Relaxed structures from a DFT study of BuOH adsorbed on amorphous Si2N2O with 1.7 NH2, 3.4 OH and 3.4 NH per nm²

They can include metastable forms and reference structures, such as a clean host or a free molecule. Learned potentials proposed many of the starting structures, and made any amorphous part.

A slab (C4H34N38O19Si35), relaxed in r2SCAN+rVV10 with the first 43 atoms held:
130
Lattice="10.922 0 0 0.0679 10.7905 0 0 0 33" pbc="T T F"
H 0.708 9.594 5
H 10.115 7.177 5.79
N 0.896 10.101 5.853
H 7.609 5.787 5.981
H 4.85 7.588 6.139
H 3.106 3.447 6.18
H 0.412 4.178 6.151
H 6.426 8.573 6.28
H 3.903 5.499 6.486
H 7.761 3.693 6.649
O 9.733 1.228 6.785
H 4.053 0.94 6.923
N 7.094 8.241 6.956
Si 10.594 10.637 6.956
N 2.712 3.195 7.079
Si 4.576 6.609 7.206
Si 7.427 6.565 7.23
Si 10.137 7.73 7.165
N 9.49 9.339 7.226
N 7.232 0.273 7.261
Si 1.631 9.395 7.302
H 3.095 9.39 7.338
N 7.762 3.068 7.436
Si 1.142 3.917 7.402
H 6.286 0.528 7.525
Si 8.35 1.5 7.583
N 0.922 7.84 7.628
Si 3.59 1.934 7.909
Si 7.85 9.495 7.861
N 6.018 6.035 8.082
N 8.939 6.819 8.06
N 0.775 10.541 8.269
N 3.588 7.161 8.469
O 0.424 2.97 8.571
N 1.164 5.246 8.554
Si 1.85 6.815 8.665
O 4.874 2.335 8.835
O 2.588 1.441 9.069
Si 8.107 3.356 9.133
N 8.503 1.684 9.304
N 9.365 4.446 9.44
Si 9.002 6.091 9.548
Si 0.161 4.258 9.594
Si 1.457 0.44 9.609
N 7.654 9.656 9.61
Si 6.163 5.466 9.729
N 6.687 3.829 9.952
Si 3.833 7.171 10.187
Si 7.769 0.534 10.253
Si 5.57 2.566 10.286
O 10.335 6.608 10.293
N 2.102 7.253 10.347
O 2.449 10.032 10.269
N 7.522 6.308 10.391
O 4.793 5.884 10.495
N 0.432 1.038 10.891
N 6.267 1.107 10.96
O 4.394 8.365 11.14
Si 1.805 8.778 11.066
N 0.134 9.106 11.08
O 4.606 3.363 11.302
N 0.415 4.019 11.325
Si 7.959 9.207 11.319
N 8.797 10.726 11.535
Si 10.422 7.638 11.557
Si 10.465 10.612 11.687
Si 0.827 2.418 11.872
Si 7.999 6.411 12.036
N 8.822 7.913 11.976
N 2.452 2.238 12.319
Si 5.918 0.174 12.433
N 6.629 9.333 12.41
Si 3.677 3.381 12.596
Si 10.74 5.074 12.717
N 0.364 6.74 12.707
N 2.315 8.672 12.715
Si 3.988 8.973 12.655
N 4.306 10.685 12.732
N 8.98 5.157 12.765
O 3.185 4.827 13.108
O 10.91 2.144 13.273
N 6.857 6.453 13.292
O 10.713 10.47 13.315
Si 3.243 1.126 13.393
O 6.588 0.995 13.691
Si 6.45 8.108 13.714
Si 1.38 7.67 13.775
N 4.37 2.425 13.876
O 6.86 3.68 13.855
Si 7.699 5.078 13.997
N 4.777 8.226 13.958
Si 0.329 0.871 14.247
N 0.613 4.565 14.152
Si 6.021 2.376 14.341
H 4.252 7.483 14.414
N 2.025 0.666 14.496
H 0.35 3.668 14.527
Si 2.246 5.011 14.466
H 10.819 9.12 14.48
N 2.349 6.678 14.79
O 0.518 8.499 14.889
O 7.388 8.424 15.001
H 2.289 10.711 15.155
H 7.56 9.334 15.311
H 3.373 3.391 15.421
N 8.08 5.314 15.636
O 10.539 0.958 15.681
O 2.82 4.135 15.709
H 9.626 0.613 15.813
H 2.185 6.91 15.764
H 8.283 6.278 15.879
N 6.285 2.246 16.047
H 7.48 0.779 16.103
H 8.758 4.702 16.068
O 8.079 0.012 16.271
H 6.579 3.111 16.488
H 9.44 8.418 16.459
H 5.528 1.853 16.593
C 9.426 8.361 17.548
H 10.754 6.642 17.57
H 0.647 8.195 17.736
C 8.09 10.531 17.688
H 8.529 7.79 17.82
H 7.181 9.953 17.898
H 10.211 10.342 17.88
C 10.676 7.634 18.021
C 9.316 9.764 18.134
H 7.955 0.694 18.223
H 10.684 7.512 19.108
H 9.283 9.703 19.229

A slab (C4H34N38O19Si35), relaxed in r2SCAN+rVV10 with the first 43 atoms held:
130
Lattice="10.922 0 0 0.0679 10.7905 0 0 0 33" pbc="T T F"
H 0.708 9.594 5
H 10.115 7.177 5.79
N 0.896 10.101 5.853
H 7.609 5.787 5.981
H 4.85 7.588 6.139
H 3.106 3.447 6.18
H 0.412 4.178 6.151
H 6.426 8.573 6.28
H 3.903 5.499 6.486
H 7.761 3.693 6.649
O 9.733 1.228 6.785
H 4.053 0.94 6.923
N 7.094 8.241 6.956
Si 10.594 10.637 6.956
N 2.712 3.195 7.079
Si 4.576 6.609 7.206
Si 7.427 6.565 7.23
Si 10.137 7.73 7.165
N 9.49 9.339 7.226
N 7.232 0.273 7.261
Si 1.631 9.395 7.302
H 3.095 9.39 7.338
N 7.762 3.068 7.436
Si 1.142 3.917 7.402
H 6.286 0.528 7.525
Si 8.35 1.5 7.583
N 0.922 7.84 7.628
Si 3.59 1.934 7.909
Si 7.85 9.495 7.861
N 6.018 6.035 8.082
N 8.939 6.819 8.06
N 0.775 10.541 8.269
N 3.588 7.161 8.469
O 0.424 2.97 8.571
N 1.164 5.246 8.554
Si 1.85 6.815 8.665
O 4.874 2.335 8.835
O 2.588 1.441 9.069
Si 8.107 3.356 9.133
N 8.503 1.684 9.304
N 9.365 4.446 9.44
Si 9.002 6.091 9.548
Si 0.161 4.258 9.594
Si 1.455 0.443 9.609
N 7.652 9.655 9.614
Si 6.161 5.466 9.728
N 6.686 3.829 9.954
Si 3.834 7.179 10.187
Si 7.765 0.536 10.254
Si 5.566 2.565 10.291
O 10.335 6.611 10.291
N 2.102 7.258 10.346
O 2.447 10.036 10.27
N 7.522 6.312 10.382
O 4.795 5.892 10.498
N 0.429 1.041 10.89
N 6.263 1.103 10.96
O 4.395 8.378 11.138
Si 1.802 8.783 11.064
N 0.131 9.11 11.082
O 4.601 3.361 11.305
N 0.418 4.018 11.324
Si 7.96 9.213 11.328
N 8.795 10.73 11.537
Si 10.422 7.64 11.555
Si 10.462 10.618 11.69
Si 0.83 2.415 11.875
Si 8 6.415 12.022
N 8.823 7.915 11.979
N 2.452 2.23 12.322
N 6.64 9.338 12.44
Si 5.927 0.191 12.457
Si 3.676 3.377 12.604
Si 10.743 5.07 12.708
N 0.365 6.737 12.7
N 2.311 8.678 12.712
Si 3.982 8.988 12.652
N 8.98 5.158 12.751
N 4.313 10.693 12.755
O 3.165 4.822 13.106
O 10.904 2.151 13.272
N 6.85 6.441 13.263
O 10.71 10.48 13.319
Si 3.24 1.132 13.418
O 6.615 1.037 13.678
Si 6.422 8.078 13.688
O 6.725 3.735 13.829
Si 1.38 7.67 13.768
N 4.349 2.433 13.899
N 4.761 8.211 13.945
Si 7.688 5.034 13.951
N 0.592 4.576 14.162
Si 0.317 0.886 14.258
Si 5.998 2.372 14.387
H 4.224 7.471 14.394
H 10.855 9.16 14.44
N 2.011 0.681 14.512
H 0.318 3.684 14.544
Si 2.235 5.009 14.468
N 2.342 6.677 14.787
O 0.502 8.498 14.868
O 7.321 8.434 15.033
H 2.285 10.781 15.225
H 3.318 3.362 15.419
H 7.698 7.646 15.451
N 8.22 5.253 15.553
O 10.525 0.967 15.687
O 2.81 4.138 15.713
H 9.201 5.466 15.684
H 9.628 0.585 15.845
H 2.184 6.915 15.761
H 7.934 9.909 15.802
N 6.262 2.223 16.055
H 7.914 4.57 16.234
H 6.79 1.414 16.364
H 9.568 8.171 16.386
O 8.258 10.651 16.354
H 5.617 2.567 16.746
H 10.848 6.308 17.385
C 9.548 8.055 17.472
H 0.765 7.839 17.633
H 8.644 7.489 17.729
C 8.258 10.242 17.73
C 10.787 7.276 17.889
H 7.341 9.674 17.93
H 10.379 10.006 17.857
C 9.483 9.433 18.119
H 8.15 0.373 18.315
H 10.8 7.091 18.966
H 9.482 9.328 19.211

A slab (C4H34N38O19Si35), relaxed in r2SCAN+rVV10 with the first 43 atoms held:
130
Lattice="10.922 0 0 0.0679 10.7905 0 0 0 33" pbc="T T F"
H 0.708 9.594 5
H 10.115 7.177 5.79
N 0.896 10.101 5.853
H 7.609 5.787 5.981
H 4.85 7.588 6.139
H 3.106 3.447 6.18
H 0.412 4.178 6.151
H 6.426 8.573 6.28
H 3.903 5.499 6.486
H 7.761 3.693 6.649
O 9.733 1.228 6.785
H 4.053 0.94 6.923
N 7.094 8.241 6.956
Si 10.594 10.637 6.956
N 2.712 3.195 7.079
Si 4.576 6.609 7.206
Si 7.427 6.565 7.23
Si 10.137 7.73 7.165
N 9.49 9.339 7.226
N 7.232 0.273 7.261
Si 1.631 9.395 7.302
H 3.095 9.39 7.338
N 7.762 3.068 7.436
Si 1.142 3.917 7.402
H 6.286 0.528 7.525
Si 8.35 1.5 7.583
N 0.922 7.84 7.628
Si 3.59 1.934 7.909
Si 7.85 9.495 7.861
N 6.018 6.035 8.082
N 8.939 6.819 8.06
N 0.775 10.541 8.269
N 3.588 7.161 8.469
O 0.424 2.97 8.571
N 1.164 5.246 8.554
Si 1.85 6.815 8.665
O 4.874 2.335 8.835
O 2.588 1.441 9.069
Si 8.107 3.356 9.133
N 8.503 1.684 9.304
N 9.365 4.446 9.44
Si 9.002 6.091 9.548
Si 0.161 4.258 9.594
Si 1.455 0.442 9.61
N 7.652 9.657 9.613
Si 6.16 5.465 9.726
N 6.686 3.828 9.955
Si 3.833 7.178 10.19
Si 7.764 0.538 10.255
Si 5.565 2.565 10.291
O 10.334 6.608 10.294
N 2.102 7.258 10.347
O 2.447 10.036 10.274
N 7.521 6.312 10.376
O 4.795 5.891 10.497
N 0.426 1.04 10.89
N 6.262 1.105 10.962
Si 1.802 8.782 11.07
N 0.131 9.109 11.079
O 4.388 8.372 11.15
O 4.594 3.358 11.303
N 0.416 4.016 11.325
Si 7.959 9.215 11.323
N 8.795 10.731 11.537
Si 10.421 7.641 11.556
Si 10.462 10.615 11.69
Si 0.824 2.412 11.878
Si 7.998 6.415 12.014
N 8.82 7.916 11.975
N 2.445 2.229 12.326
N 6.634 9.341 12.428
Si 5.922 0.192 12.456
Si 3.669 3.376 12.601
Si 10.743 5.073 12.706
N 8.98 5.162 12.745
N 0.362 6.741 12.704
N 2.305 8.68 12.723
Si 3.978 8.987 12.664
N 4.308 10.693 12.76
O 3.162 4.824 13.101
N 6.837 6.434 13.243
O 10.898 2.143 13.276
O 10.713 10.468 13.317
Si 3.233 1.132 13.422
O 6.604 1.035 13.684
Si 6.431 8.076 13.67
O 6.726 3.731 13.789
Si 1.37 7.673 13.78
N 4.343 2.435 13.898
Si 7.682 5.032 13.934
N 4.773 8.222 13.959
N 0.593 4.576 14.159
Si 0.307 0.874 14.261
Si 5.995 2.384 14.375
H 4.24 7.477 14.405
N 2.005 0.68 14.519
H 0.326 3.678 14.533
Si 2.236 5.012 14.465
H 10.81 9.122 14.496
N 2.346 6.679 14.787
O 0.486 8.474 14.897
O 7.382 8.422 14.981
H 2.28 10.779 15.23
H 3.323 3.367 15.408
H 7.787 7.628 15.362
N 8.211 5.261 15.538
O 10.512 0.947 15.689
O 2.814 4.14 15.707
H 9.206 5.401 15.666
H 9.605 0.596 15.848
H 2.208 6.92 15.762
H 7.917 9.932 15.774
N 6.269 2.296 16.049
H 7.858 4.606 16.226
O 8.168 10.696 16.334
H 6.791 1.48 16.352
H 5.62 10.122 16.376
H 5.554 2.556 16.709
H 4.639 7.952 17.105
H 3.459 9.254 17.26
C 5.531 9.893 17.442
H 7.077 8.405 17.521
C 4.412 8.879 17.639
C 8.044 10.314 17.712
H 5.209 0.043 17.944
C 6.869 9.383 17.967
H 8.977 9.849 18.05
H 7.851 0.458 18.269
H 4.276 8.632 18.695
H 6.807 9.217 19.049

A slab (C4H34N38O19Si35), relaxed in r2SCAN+rVV10 with the first 43 atoms held:
130
Lattice="10.922 0 0 0.0679 10.7905 0 0 0 33" pbc="T T F"
H 0.708 9.594 5
H 10.115 7.177 5.79
N 0.896 10.101 5.853
H 7.609 5.787 5.981
H 4.85 7.588 6.139
H 3.106 3.447 6.18
H 0.412 4.178 6.151
H 6.426 8.573 6.28
H 3.903 5.499 6.486
H 7.761 3.693 6.649
O 9.733 1.228 6.785
H 4.053 0.94 6.923
N 7.094 8.241 6.956
Si 10.594 10.637 6.956
N 2.712 3.195 7.079
Si 4.576 6.609 7.206
Si 7.427 6.565 7.23
Si 10.137 7.73 7.165
N 9.49 9.339 7.226
N 7.232 0.273 7.261
Si 1.631 9.395 7.302
H 3.095 9.39 7.338
N 7.762 3.068 7.436
Si 1.142 3.917 7.402
H 6.286 0.528 7.525
Si 8.35 1.5 7.583
N 0.922 7.84 7.628
Si 3.59 1.934 7.909
Si 7.85 9.495 7.861
N 6.018 6.035 8.082
N 8.939 6.819 8.06
N 0.775 10.541 8.269
N 3.588 7.161 8.469
O 0.424 2.97 8.571
N 1.164 5.246 8.554
Si 1.85 6.815 8.665
O 4.874 2.335 8.835
O 2.588 1.441 9.069
Si 8.107 3.356 9.133
N 8.503 1.684 9.304
N 9.365 4.446 9.44
Si 9.002 6.091 9.548
Si 0.161 4.258 9.594
Si 1.457 0.441 9.608
N 7.653 9.658 9.616
Si 6.161 5.465 9.728
N 6.686 3.828 9.954
Si 3.833 7.177 10.188
Si 7.765 0.538 10.256
Si 5.566 2.565 10.29
O 10.334 6.61 10.29
N 2.103 7.258 10.347
O 2.449 10.033 10.267
N 7.522 6.309 10.386
O 4.796 5.891 10.498
N 0.432 1.042 10.884
N 6.265 1.107 10.965
O 4.395 8.37 11.147
Si 1.798 8.782 11.063
N 0.129 9.109 11.071
O 4.599 3.363 11.3
N 0.419 4.018 11.323
Si 7.958 9.217 11.331
N 8.799 10.733 11.539
Si 10.419 7.641 11.551
Si 10.467 10.618 11.683
Si 0.834 2.415 11.872
Si 7.995 6.415 12.027
N 8.82 7.915 11.977
N 2.452 2.226 12.33
N 6.638 9.349 12.44
Si 5.924 0.2 12.463
Si 3.678 3.373 12.602
Si 3.976 8.997 12.647
Si 10.747 5.072 12.706
N 0.364 6.739 12.695
N 2.304 8.685 12.714
N 8.979 5.16 12.758
N 4.309 10.697 12.763
O 3.174 4.824 13.098
O 10.896 2.148 13.262
N 6.859 6.457 13.284
O 10.738 10.473 13.307
Si 3.243 1.14 13.447
O 6.609 1.052 13.685
Si 6.446 8.102 13.709
Si 1.368 7.676 13.77
N 4.362 2.439 13.891
O 6.747 3.771 13.972
Si 7.718 5.073 13.994
N 4.764 8.232 13.96
Si 0.331 0.882 14.242
N 0.606 4.577 14.155
Si 6.004 2.379 14.415
H 4.238 7.452 14.358
N 2.007 0.715 14.546
H 0.336 3.686 14.541
Si 2.248 5.019 14.46
H 10.785 9.107 14.499
N 2.354 6.688 14.771
O 0.468 8.458 14.886
O 7.292 8.502 15.052
H 2.292 0.135 15.331
H 4.602 9.585 15.321
H 3.334 3.385 15.456
H 7.744 7.76 15.473
H 9.523 0.894 15.645
N 8.318 5.343 15.565
H 9.293 5.607 15.636
O 10.482 0.969 15.661
O 2.826 4.171 15.719
H 2.209 6.928 15.746
O 4.396 10.313 15.946
N 6.284 2.189 16.085
H 8.085 4.684 16.294
H 5.965 1.303 16.457
H 5.998 2.933 16.706
H 2.212 8.947 16.741
H 4.402 7.797 17.053
C 4.806 9.895 17.247
H 5.895 9.751 17.266
C 4.109 8.627 17.71
C 2.591 8.743 17.746
H 2.244 6.589 17.787
H 4.556 10.722 17.92
H 0.832 7.558 18.224
C 1.918 7.496 18.307
H 2.309 9.613 18.35
H 4.489 8.374 18.707
H 2.17 7.354 19.361
